Relaxed crystal structures

KBi (P21/c), relaxed in r2SCAN:
{"group": "P2_1/c", "cell": {"a": 7.324, "b": 7.251, "c": 13.702, "beta": 114.44}, "sites": [["Bi", "4e", 0.3128, 0.9054, 0.289], ["Bi", "4e", 0.3117, 0.1709, 0.1162], ["K", "4e", 0.226, 0.406, 0.3275], ["K", "4e", 0.2469, 0.6691, 0.0393]]}

KSrBi (P4/nmm), relaxed in r2SCAN:
{"group": "P4/nmm", "origin": 2, "cell": {"a": 5.687, "c": 8.556}, "sites": [["Sr", "2a", 0.75, 0.25, 0], ["Bi", "2c", 0.25, 0.25, 0.2121], ["K", "2c", 0.25, 0.25, 0.6253]]}

K3ScBi2 (Ibam), relaxed in r2SCAN:
{"group": "Ibam", "cell": {"a": 16.06, "b": 8.511, "c": 7.381}, "sites": [["Sc", "4a", 0, 0, 0.25], ["K", "4b", 0.5, 0, 0.25], ["K", "8j", 0.3161, 0.2979, 0], ["Bi", "8j", 0.0996, 0.1945, 0]]}

K3Sc2Bi3 (Pmmn), relaxed in r2SCAN:
{"group": "Pmmn", "origin": 2, "cell": {"a": 15.042, "b": 4.963, "c": 8.172}, "sites": [["Sc", "4f", 0.5939, 0.25, 0.0096], ["Bi", "4f", 0.0761, 0.25, 0.1894], ["Bi", "2b", 0.25, 0.75, 0.7917], ["K", "4f", 0.0926, 0.25, 0.643], ["K", "2b", 0.25, 0.75, 0.3393]]}

KCaBi (F-43m), relaxed in r2SCAN:
{"group": "F-43m", "cell": {"a": 7.669}, "sites": [["Bi", "4a", 0, 0, 0], ["K", "4b", 0.5, 0.5, 0.5], ["Ca", "4c", 0.25, 0.25, 0.25]]}

KCaBi (Pnma), no spin, relaxed in r2SCAN:
{"group": "Pnma", "cell": {"a": 9.077, "b": 5.332, "c": 9.407}, "sites": [["K", "4c", 0.0126, 0.25, 0.6719], ["Ca", "4c", 0.146, 0.25, 0.0771], ["Bi", "4c", 0.2903, 0.25, 0.3928]]}

KCaBi (Pnma), relaxed in r2SCAN:
{"group": "Pnma", "cell": {"a": 9.076, "b": 5.333, "c": 9.407}, "sites": [["K", "4c", 0.0126, 0.25, 0.672], ["Ca", "4c", 0.146, 0.25, 0.0772], ["Bi", "4c", 0.2903, 0.25, 0.3929]]}
